Relaxed structures from a DFT study of interstitial H next to interstitial H in InP (F-43m)

They can include metastable forms and reference structures, such as a clean host or a free molecule. Learned potentials proposed many of the starting structures, and made any amorphous part.

A periodic cell (H2In128P128), relaxed in DD-r2SCAN (10.3% exact exchange):
258
Lattice="-11.784 11.784 11.784 11.784 -11.784 11.784 11.784 11.784 -11.784" pbc="T T T"
In 11.785 8.846 -8.84
P 7.366 7.367 -7.365
P 13.256 7.368 -7.365
P 10.31 10.317 -7.365
P 7.359 13.257 -7.361
In 5.893 5.893 -5.895
In 11.784 5.894 -5.893
In 8.84 8.842 -5.894
In 14.727 8.829 -5.88
In 5.888 11.784 -5.889
In 8.824 14.727 -5.878
P 13.256 4.42 -4.42
P 10.311 7.367 -4.42
P 16.205 7.36 -4.413
P 7.365 10.312 -4.419
P 13.257 10.308 -4.413
P 4.416 13.257 -4.416
P 10.307 13.258 -4.414
P 7.357 16.206 -4.411
In 11.784 2.946 -2.947
In 8.84 5.893 -2.948
In 14.728 5.889 -2.943
In 5.892 8.84 -2.947
In 11.783 8.836 -2.943
In 2.944 11.783 -2.944
In 8.835 11.784 -2.943
In 5.886 14.73 -2.94
In 2.945 17.678 -2.945
P 13.256 1.473 -1.474
P 4.446 4.443 -1.5
P 10.312 4.42 -1.474
P 16.202 4.417 -1.472
P 1.472 7.362 -1.472
P 7.37 7.37 -1.475
P 13.256 7.364 -1.471
P 4.418 10.31 -1.472
P 10.311 10.313 -1.472
P 1.472 13.257 -1.471
P 7.362 13.257 -1.47
P 4.416 16.205 -1.47
P 1.473 19.152 -1.472
In 5.901 0.001 0.002
In 11.783 0.001 0
In 17.673 -0.001 -0.001
In 8.839 2.947 -0.002
In 14.729 2.945 0
In 20.612 2.945 0.002
In 2.99 2.966 -0.044
In 0.001 5.885 0.002
In 5.903 5.901 0.003
In 11.784 5.891 0.001
In 2.946 8.835 0
In 8.84 8.841 0.001
In 0.001 11.783 0.002
In 5.889 11.783 0.002
In 2.944 14.731 0.002
In -0.001 17.679 0
P 1.472 -1.465 1.473
P 7.37 -1.476 1.474
P 13.256 -1.471 1.473
H 1.47 1.101 1.474
P 4.438 1.473 1.473
P 10.31 1.473 1.473
P 16.203 1.473 1.473
P 22.074 1.473 1.473
H 1.475 1.845 1.474
P 1.472 4.411 1.473
P 7.37 4.422 1.473
P 13.256 4.417 1.473
P 19.143 4.422 1.474
P -1.473 7.362 1.473
P 4.418 7.362 1.474
P 10.312 7.366 1.473
P 1.472 10.308 1.473
P 7.363 10.31 1.473
P -1.472 13.257 1.473
P 4.417 13.257 1.473
P 1.472 16.206 1.473
P -1.473 19.152 1.474
In 11.784 -2.945 2.945
In 17.672 -2.948 2.947
In 8.839 -0.001 2.948
In 14.729 0.001 2.946
In 20.612 0.001 2.945
In 5.901 2.945 2.945
In 11.783 2.945 2.946
In 17.673 2.947 2.948
In 2.943 5.884 2.944
In 8.84 5.894 2.947
In 14.729 5.891 2.945
In -0.001 8.835 2.946
In 5.89 8.836 2.946
In 11.784 8.839 2.946
In -2.945 11.783 2.945
In 2.944 11.783 2.945
In 8.836 11.784 2.945
In 0.001 14.731 2.945
In 5.889 14.731 2.945
In -2.945 17.678 2.946
In 2.946 17.679 2.947
In 2.99 -0.019 2.99
In -0.045 2.966 2.99
P 7.37 -4.424 4.422
P 13.257 -4.418 4.418
P 4.445 -1.497 4.446
P 10.312 -1.474 4.421
P 16.202 -1.471 4.419
P 1.472 1.473 4.439
P 7.369 1.473 4.423
P 13.256 1.473 4.42
P -1.501 4.443 4.446
P 4.418 4.413 4.419
P 10.311 4.417 4.418
P 16.2 4.42 4.421
P 1.473 7.362 4.418
P 7.363 7.363 4.418
P 13.256 7.364 4.417
P -1.473 10.309 4.419
P 4.415 10.309 4.416
P 10.309 10.31 4.417
P -4.417 13.257 4.417
P 1.472 13.257 4.418
P 7.362 13.257 4.417
P -1.471 16.205 4.416
P 4.418 16.204 4.419
In 5.892 -5.894 5.893
In 11.783 -5.89 5.889
In 8.84 -2.947 5.894
In 14.728 -2.943 5.889
In 0.001 0.001 5.902
In 5.904 0.003 5.906
In 11.784 0 5.894
In 2.944 2.945 5.902
In 8.84 2.946 5.895
In 14.728 2.946 5.894
In -5.896 5.893 5.894
In 0.002 5.901 5.904
In 5.889 5.888 5.89
In 11.784 5.889 5.889
In -2.948 8.84 5.893
In 2.945 8.836 5.891
In 8.836 8.837 5.889
In -5.89 11.784 5.889
In 0.001 11.783 5.89
In 5.886 11.784 5.887
In 11.782 11.783 5.89
In -2.941 14.73 5.887
In 2.944 14.731 5.89
In 8.835 14.73 5.889
P 7.365 -7.366 7.366
P 10.311 -4.421 7.367
P 16.205 -4.414 7.359
P 7.372 -1.476 7.373
P 13.256 -1.474 7.367
P 4.422 1.473 7.371
P 10.313 1.473 7.368
P 1.472 4.422 7.371
P 7.364 4.418 7.365
P 13.257 4.42 7.367
P -7.366 7.367 7.367
P -1.477 7.37 7.371
P 4.418 7.363 7.364
P 10.308 7.36 7.359
P -4.42 10.312 7.366
P 1.472 10.31 7.364
P 7.357 10.308 7.357
P 13.256 10.308 7.36
P -7.362 13.257 7.36
P -1.471 13.257 7.363
P 4.416 13.257 7.363
P 10.307 13.257 7.36
P -4.412 16.206 7.358
In 8.84 -5.896 8.841
In 14.727 -5.883 8.827
In 5.893 -2.947 8.841
In 11.784 -2.948 8.839
In 2.947 -0.001 8.841
In 8.843 0 8.844
In -0.002 2.947 8.84
In 5.894 2.946 8.841
In 11.785 2.947 8.84
In -2.949 5.893 8.841
In 2.946 5.894 8.841
In 8.837 5.89 8.838
In -5.895 8.842 8.841
In 0 8.841 8.841
In 5.888 8.837 8.837
In 11.786 8.828 8.827
In -2.944 11.784 8.835
In 2.944 11.784 8.837
In 8.824 11.787 8.825
In -5.879 14.726 8.825
In 5.888 14.73 8.835
P 10.31 -7.371 10.311
P 7.366 -4.421 10.312
P 4.42 -1.474 10.313
P 10.313 -1.475 10.314
P 1.472 1.473 10.311
P 7.367 1.473 10.314
P -1.475 4.42 10.313
P 4.417 4.417 10.312
P 10.311 4.42 10.312
P -4.421 7.367 10.312
P 1.472 7.366 10.313
P 7.358 7.36 10.309
P -7.366 10.317 10.311
P -1.473 10.313 10.312
P 4.416 10.31 10.31
P 10.283 10.287 10.284
P -4.414 13.257 10.308
P 7.359 13.257 10.308
In 11.739 11.765 11.74
In 5.888 -5.89 11.784
In 2.944 -2.945 11.785
In 8.838 -2.948 11.785
In -0.001 0.001 11.784
In 5.893 0 11.785
In -2.948 2.946 11.785
In 2.945 2.945 11.785
In 8.839 2.947 11.786
In -5.894 5.894 11.785
In 0 5.891 11.785
In 5.888 5.889 11.785
In -8.841 8.846 11.786
In -2.944 8.836 11.784
In 2.945 8.839 11.785
In 8.826 8.829 11.787
P 4.416 -4.418 13.257
P 1.472 -1.471 13.257
P 7.366 -1.474 13.257
P -1.475 1.473 13.257
P 4.419 1.473 13.257
P -4.421 4.42 13.257
P 1.472 4.417 13.257
P 7.366 4.42 13.258
P -7.366 7.368 13.257
P -1.472 7.364 13.258
P 4.417 7.364 13.257
P 7.359 10.308 13.257
In 8.826 -5.883 14.728
In 5.888 -2.943 14.729
In 2.945 0.001 14.73
In -0.001 2.945 14.73
In 5.893 2.946 14.729
In -2.944 5.889 14.729
In 2.945 5.891 14.73
In -5.881 8.829 14.728
P 7.358 -4.414 16.206
P 4.417 -1.471 16.203
P 1.472 1.473 16.204
P -1.473 4.417 16.203
P 4.42 4.42 16.201
In 2.946 -2.948 17.673
In 2.947 2.947 17.674
P 1.473 4.422 19.143
In 2.944 0.001 20.613
In 0.001 2.945 20.613
P 1.472 1.473 22.075

A periodic cell (H2In128P128, charge +2), relaxed in r2SCAN:
258
Lattice="-11.8135 11.8135 11.8135 11.8135 -11.8135 11.8135 11.8135 11.8135 -11.8135" pbc="T T T"
In 11.837 8.866 -8.851
In 8.884 11.867 -8.831
P 13.295 7.38 -7.381
P 10.346 10.349 -7.392
P 7.385 13.322 -7.38
In 11.831 5.905 -5.899
In 5.866 5.817 -5.811
In 8.926 8.924 -5.841
In 5.937 11.898 -5.85
P 7.399 4.388 -4.388
P 13.296 4.426 -4.426
P 4.427 7.383 -4.42
P 10.351 7.374 -4.413
P 16.243 7.381 -4.432
P 13.286 10.332 -4.432
P 7.376 10.351 -4.419
P 4.42 13.325 -4.398
In 11.811 2.957 -2.955
In 17.715 2.977 -2.972
In 14.768 5.91 -2.953
In 2.958 17.725 -2.951
In 5.9 2.924 -2.923
In 2.943 5.897 -2.94
In 8.863 5.905 -2.934
In 5.909 8.861 -2.938
In 11.825 8.86 -2.939
In 2.956 11.815 -2.943
In 8.867 11.826 -2.939
In 5.912 14.791 -2.931
P 1.473 1.473 -1.475
P 7.385 1.461 -1.462
P 13.288 1.481 -1.478
P 19.214 1.512 -1.504
P 4.427 4.425 -1.474
P 10.34 4.427 -1.471
P 16.245 4.435 -1.477
P 1.477 7.385 -1.475
P 7.382 7.382 -1.473
P 13.295 7.381 -1.472
P 4.432 10.337 -1.474
P 10.336 10.335 -1.477
P 1.478 13.289 -1.473
P 7.383 13.296 -1.472
P 4.427 16.256 -1.465
P 1.48 19.202 -1.476
In 17.712 0.078 -0.058
In 0.002 -0.001 0.004
In 5.904 -0.01 0.009
In 11.776 0.036 -0.01
In 2.949 2.949 0.003
In 8.847 2.963 0
In 14.757 2.97 -0.009
In 0.001 5.908 0.002
In 5.901 5.905 0.002
In 11.813 5.91 0.001
In 2.958 8.855 0.001
In 8.859 8.862 0.003
In 0.018 11.791 -0.006
In 5.91 11.815 0.002
In 11.81 11.808 0.003
In 2.961 14.763 0
In 0.025 17.706 -0.014
P 19.243 -1.404 1.419
P 1.479 -1.474 1.476
P 7.383 -1.481 1.482
P 13.246 -1.43 1.489
P -1.47 1.489 1.471
P 4.428 1.474 1.476
P 10.318 1.495 1.483
P 16.238 1.491 1.477
P 1.479 4.433 1.475
P 7.376 4.435 1.477
P 13.288 4.436 1.478
P -1.476 7.382 1.476
P 4.432 7.383 1.476
P 10.334 7.384 1.474
P 1.486 10.327 1.479
P 7.384 10.337 1.476
P 13.286 10.331 1.475
P -1.448 13.256 1.491
P 4.434 13.289 1.476
P 10.335 13.288 1.474
P 1.483 16.238 1.478
P -1.45 19.192 1.476
In 17.397 -2.411 2.728
In 11.782 -2.944 2.95
In 5.904 2.951 2.948
In 11.786 2.985 2.947
In 2.955 5.908 2.95
In 8.853 5.914 2.947
In 5.907 8.86 2.948
In 2.966 11.805 2.948
In -2.833 17.638 2.922
In 2.956 0.002 2.954
In 8.853 0.002 2.952
In 14.685 0.099 2.954
In 0.006 2.964 2.954
In 17.716 2.978 2.951
In -2.952 5.913 2.955
In 14.767 5.913 2.951
In 0 8.856 2.95
In 11.808 8.858 2.952
In -2.952 11.793 2.956
In 8.858 11.813 2.953
In 0.039 14.735 2.953
In 5.907 14.766 2.953
In 2.959 17.718 2.952
P 7.383 -4.43 4.429
P 13.255 -4.423 4.444
P 4.426 -1.484 4.423
P 10.328 -1.471 4.436
P 1.476 1.479 4.426
P 7.378 1.476 4.427
P -1.473 4.436 4.428
P 4.428 4.428 4.424
P 10.322 4.447 4.434
P 16.241 4.44 4.433
P -4.432 7.383 4.429
P 1.476 7.381 4.426
P 7.381 7.387 4.427
P 13.294 7.389 4.424
P -1.473 10.329 4.433
P 4.438 10.334 4.429
P 10.335 10.338 4.427
P -4.424 13.274 4.437
P 1.497 13.27 4.437
P 7.384 13.29 4.428
P 4.432 16.244 4.428
P 16.142 -1.332 4.548
P 13.245 1.529 4.458
P -1.432 16.191 4.452
P -4.231 18.977 4.621
In 5.905 -5.904 5.901
In 11.786 -5.918 5.929
In 2.957 -2.954 5.909
In 8.854 -2.957 5.907
In 14.727 -2.98 5.94
In 0.011 0.013 5.914
In 5.91 -0.018 5.89
In 11.801 -0.001 5.914
In 8.862 2.945 5.896
In -2.941 2.976 5.919
In 2.95 2.957 5.897
In 14.769 2.977 5.918
In -5.905 5.913 5.91
In 0.001 5.912 5.904
In 5.913 5.898 5.888
In 11.826 5.908 5.892
In -2.959 8.859 5.904
In 2.945 8.868 5.889
In 8.856 8.864 5.895
In 14.764 8.856 5.912
In -5.912 11.8 5.915
In 0 11.809 5.904
In 5.907 11.817 5.901
In 11.808 11.807 5.909
In -2.95 14.741 5.919
In 2.957 14.77 5.902
In 8.857 14.763 5.907
P 7.387 -7.374 7.374
P 13.288 -7.386 7.384
P 10.329 -4.426 7.391
P 7.38 -1.481 7.381
P 13.282 -1.47 7.396
P 4.412 1.447 7.355
P -1.476 1.481 7.385
P 10.331 1.478 7.388
P -4.43 4.437 7.39
P 1.474 4.427 7.382
P 7.382 4.422 7.376
P 13.287 4.442 7.391
P -7.383 7.385 7.385
P -1.485 7.38 7.377
P 4.429 7.381 7.357
P 10.358 7.401 7.361
P -4.431 10.332 7.386
P 1.478 10.334 7.382
P 7.384 10.338 7.382
P -7.383 13.28 7.391
P -1.471 13.278 7.391
P 4.435 13.297 7.378
In 5.912 2.89 8.8
In 2.946 5.929 8.824
In 8.918 5.888 8.796
In -0.024 8.869 8.838
In 5.878 8.868 8.819
In 2.943 11.835 8.838
In 11.81 -8.864 8.864
In 8.855 -5.906 8.864
In 5.906 -2.959 8.856
In 11.808 -2.957 8.868
In 2.949 -0.012 8.862
In 8.863 -0.014 8.853
In 11.824 2.945 8.854
In -0.002 2.957 8.865
In -2.955 5.912 8.865
In -5.908 8.859 8.863
In 11.819 8.864 8.866
In -8.864 11.806 8.867
In -2.959 11.808 8.862
In 8.862 11.813 8.855
P 10.341 -7.378 10.334
P 7.381 -4.429 10.337
P 4.428 -1.485 10.333
P 10.334 -1.48 10.34
P 1.472 1.471 10.334
P 7.382 1.464 10.331
P -1.478 4.43 10.339
P 4.387 4.368 10.282
P 10.341 4.423 10.334
P -4.432 7.384 10.34
P 1.451 7.374 10.313
P 7.417 7.395 10.274
P -7.384 10.334 10.34
P -1.48 10.336 10.338
P 10.327 10.334 10.345
P 4.435 10.356 10.321
In 6.252 5.524 11.452
In 2.824 8.971 11.713
In 8.866 -8.841 11.816
In 5.906 -5.901 11.812
In 2.955 -2.957 11.818
In 8.861 -2.96 11.814
In 5.913 -0.025 11.806
In 2.944 2.909 11.837
In 8.921 2.88 11.796
In -2.955 2.956 11.819
In -5.905 5.912 11.821
In -0.016 5.908 11.818
In 8.886 8.822 11.809
In -8.855 8.86 11.817
In -2.961 8.862 11.812
H 5.214 7.01 12.692
P 7.384 -7.375 13.289
P 4.431 -4.43 13.29
P 7.384 -1.485 13.292
P 4.429 1.444 13.29
P -4.431 4.43 13.292
P 1.474 4.421 13.282
P 7.431 4.357 13.317
P -7.384 7.384 13.293
P -1.485 7.382 13.291
P 4.177 7.605 13.463
In 5.904 -2.958 14.769
In 2.942 -0.023 14.777
In -0.011 2.94 14.772
In 5.891 2.894 14.776
In -2.96 5.902 14.771
In -5.906 8.856 14.766
In 2.872 5.823 14.868
H 6.735 7.873 15.534
P 4.429 -1.484 16.248
P 1.473 1.469 16.242
P -1.478 4.426 16.243
P 4.44 4.397 16.255
In 2.937 2.924 17.74
P 1.474 -1.476 19.199
P -1.476 1.475 19.197

A periodic cell (H2In128P128), relaxed in r2SCAN:
258
Lattice="-11.8135 11.8135 11.8135 11.8135 -11.8135 11.8135 11.8135 11.8135 -11.8135" pbc="T T T"
In 11.815 8.868 -8.862
P 7.384 7.386 -7.384
P 13.289 7.387 -7.384
P 10.336 10.343 -7.383
P 7.377 13.291 -7.38
In 5.908 5.908 -5.91
In 11.813 5.909 -5.907
In 8.862 8.864 -5.909
In 14.764 8.851 -5.895
In 5.903 11.814 -5.904
In 8.846 14.764 -5.893
In 5.903 17.721 -5.905
P 13.289 4.431 -4.431
P 10.337 7.386 -4.431
P 16.246 7.378 -4.424
P 7.383 10.338 -4.43
P 13.29 10.334 -4.424
P 4.427 13.29 -4.427
P 10.333 13.291 -4.424
P 7.375 16.246 -4.422
In 11.814 2.953 -2.955
In 8.863 5.908 -2.955
In 14.765 5.904 -2.95
In 5.907 8.862 -2.954
In 11.812 8.858 -2.95
In 2.951 11.813 -2.951
In 2.952 17.722 -2.952
In 8.857 11.814 -2.95
In 5.901 14.767 -2.948
P 13.289 1.477 -1.478
P 10.338 4.431 -1.478
P 16.242 4.428 -1.476
P 4.457 4.454 -1.504
P 1.475 7.38 -1.476
P 7.389 7.389 -1.479
P 13.29 7.382 -1.475
P 4.429 10.335 -1.476
P 10.337 10.339 -1.476
P 1.476 13.29 -1.474
P 7.38 13.29 -1.474
P 4.426 16.246 -1.473
P 1.477 19.2 -1.476
In 5.916 0.001 0.002
In 11.813 0.001 0
In 2.997 2.973 -0.044
In 8.862 2.954 -0.002
In 14.766 2.952 0
In 20.663 2.953 0.001
In 0.001 5.899 0.002
In 5.918 5.916 0.003
In 11.813 5.906 0.001
In 2.953 8.857 0
In 8.862 8.863 0.001
In 0.001 11.812 0.002
In 5.904 11.813 0.002
In 2.951 14.768 0.002
In -0.001 17.723 0
P 1.476 -1.469 1.477
P 13.289 -1.475 1.477
H 1.477 1.104 1.477
P 4.45 1.477 1.477
P 10.336 1.477 1.477
P 16.243 1.477 1.477
P 22.129 1.477 1.477
H 1.475 1.85 1.477
P 1.476 4.422 1.477
P 7.389 4.433 1.476
P 13.289 4.428 1.477
P 19.19 4.433 1.477
P -1.477 7.38 1.476
P 4.429 7.38 1.478
P 10.338 7.385 1.477
P 1.476 10.333 1.477
P 7.381 10.336 1.477
P -1.476 13.29 1.477
P 4.428 13.29 1.477
P 1.476 16.247 1.477
P -1.476 19.2 1.478
In 11.813 -2.953 2.953
In 17.717 -2.955 2.954
In 2.997 -0.019 2.998
In 8.862 -0.001 2.956
In 14.766 0.001 2.954
In 20.663 0.001 2.952
In -0.045 2.973 2.998
In 5.916 2.953 2.952
In 11.813 2.952 2.953
In 17.717 2.955 2.955
In 2.951 5.899 2.952
In 8.863 5.909 2.954
In 14.765 5.906 2.953
In -0.001 8.857 2.954
In 5.905 8.858 2.953
In 11.814 8.861 2.953
In -2.952 11.812 2.952
In 2.951 11.812 2.952
In 8.858 11.813 2.953
In 0.001 14.768 2.952
In 5.904 14.768 2.952
In -2.953 17.723 2.953
In 2.953 17.723 2.954
P 7.389 -4.435 4.433
P 13.29 -4.429 4.429
P 10.338 -1.477 4.432
P 16.242 -1.475 4.429
P 7.388 1.476 4.434
P 13.289 1.477 4.431
P 4.43 4.424 4.43
P 10.337 4.428 4.429
P 16.241 4.431 4.432
P 1.477 7.38 4.43
P 7.381 7.381 4.43
P 13.289 7.382 4.428
P -1.477 10.335 4.43
P 4.427 10.335 4.427
P 10.335 10.336 4.428
P -4.428 13.29 4.428
P 1.476 13.29 4.429
P 7.38 13.29 4.428
P -1.474 16.246 4.427
P 4.429 16.245 4.43
P 4.457 -1.501 4.458
P 1.476 1.477 4.451
P -1.505 4.454 4.458
In 5.907 -5.909 5.908
In 11.812 -5.905 5.904
In 8.862 -2.955 5.909
In 14.765 -2.95 5.904
In 0.001 0.001 5.917
In 5.92 0.003 5.921
In 11.814 0 5.909
In 2.952 2.953 5.917
In 8.863 2.953 5.91
In 14.765 2.954 5.909
In 0.002 5.916 5.919
In 5.904 5.903 5.905
In 11.814 5.904 5.904
In -2.955 8.862 5.908
In 2.952 8.858 5.906
In 8.858 8.859 5.904
In -5.905 11.814 5.904
In 0.001 11.812 5.905
In 5.901 11.814 5.902
In 11.811 11.812 5.905
In -2.949 14.767 5.902
In 2.951 14.768 5.905
In 8.857 14.767 5.904
P 7.383 -7.385 7.384
P 13.29 -7.38 7.378
P 10.337 -4.432 7.385
P 16.246 -4.425 7.378
P 7.391 -1.479 7.392
P 13.289 -1.478 7.385
P 4.433 1.476 7.389
P 10.339 1.477 7.387
P 1.476 4.433 7.39
P 7.383 4.429 7.383
P 13.29 4.431 7.385
P -7.385 7.386 7.385
P -1.48 7.389 7.39
P 4.429 7.381 7.382
P 10.333 7.378 7.378
P -4.431 10.338 7.384
P 1.476 10.336 7.382
P 7.375 10.334 7.376
P 13.289 10.334 7.378
P -7.38 13.291 7.378
P -1.475 13.29 7.381
P 4.427 13.29 7.381
P 10.333 13.29 7.378
P -4.423 16.246 7.376
In 14.764 -5.897 8.849
In 11.815 8.851 8.849
In 8.846 11.817 8.847
In -5.894 14.764 8.847
In 8.862 -5.911 8.863
In 5.908 -2.955 8.863
In 11.813 -2.956 8.861
In 2.954 -0.001 8.863
In 8.865 0 8.866
In -0.002 2.955 8.863
In 5.909 2.953 8.864
In 11.814 2.954 8.862
In -2.956 5.908 8.863
In 2.953 5.909 8.864
In 8.859 5.905 8.86
In -5.91 8.864 8.863
In 0 8.863 8.863
In 5.903 8.859 8.859
In -2.951 11.813 8.857
In 2.952 11.813 8.859
In 5.903 14.767 8.857
P 10.336 -7.39 10.337
P 7.384 -4.432 10.338
P 4.431 -1.477 10.339
P 10.339 -1.479 10.34
P 1.476 1.477 10.337
P 7.386 1.477 10.34
P -1.479 4.431 10.339
P 4.429 4.428 10.338
P 10.337 4.431 10.338
P -4.432 7.386 10.338
P 1.476 7.384 10.339
P 7.377 7.378 10.334
P -7.384 10.343 10.337
P -1.477 10.338 10.338
P 4.427 10.336 10.336
P 10.309 10.313 10.31
P -4.425 13.29 10.333
P 7.377 13.29 10.333
In 5.903 -5.905 11.813
In 2.952 -2.952 11.814
In 8.86 -2.956 11.814
In -0.001 0.002 11.814
In 5.908 0 11.815
In -2.956 2.954 11.815
In 2.953 2.952 11.814
In 8.861 2.954 11.815
In -5.908 5.909 11.814
In 0 5.906 11.814
In 5.903 5.904 11.815
In -8.862 8.867 11.815
In -2.951 8.858 11.813
In 2.952 8.861 11.815
In 8.848 8.851 11.816
In 5.904 11.812 11.812
In 11.769 11.794 11.77
P 4.427 -4.429 13.291
P 1.476 -1.475 13.29
P 7.384 -1.478 13.29
P -1.479 1.477 13.29
P 4.431 1.477 13.29
P -4.432 4.431 13.29
P 1.476 4.428 13.291
P 7.384 4.431 13.291
P -7.385 7.387 13.29
P -1.476 7.382 13.291
P 4.428 7.382 13.29
P -4.425 10.334 13.291
P 7.377 10.334 13.29
In 8.848 -5.897 14.765
In 5.903 -2.95 14.766
In 2.953 0.002 14.767
In -0.001 2.952 14.767
In 5.908 2.954 14.766
In -2.951 5.904 14.766
In 2.952 5.906 14.767
In -5.896 8.851 14.765
P 7.376 -4.425 16.246
P 4.428 -1.475 16.243
P 1.476 1.477 16.244
P -1.476 4.428 16.243
P 4.431 4.431 16.242
In 2.953 -2.955 17.717
In 2.955 2.955 17.718
In 2.952 0.001 20.664
In 0.001 2.953 20.664
P 1.476 1.477 22.13
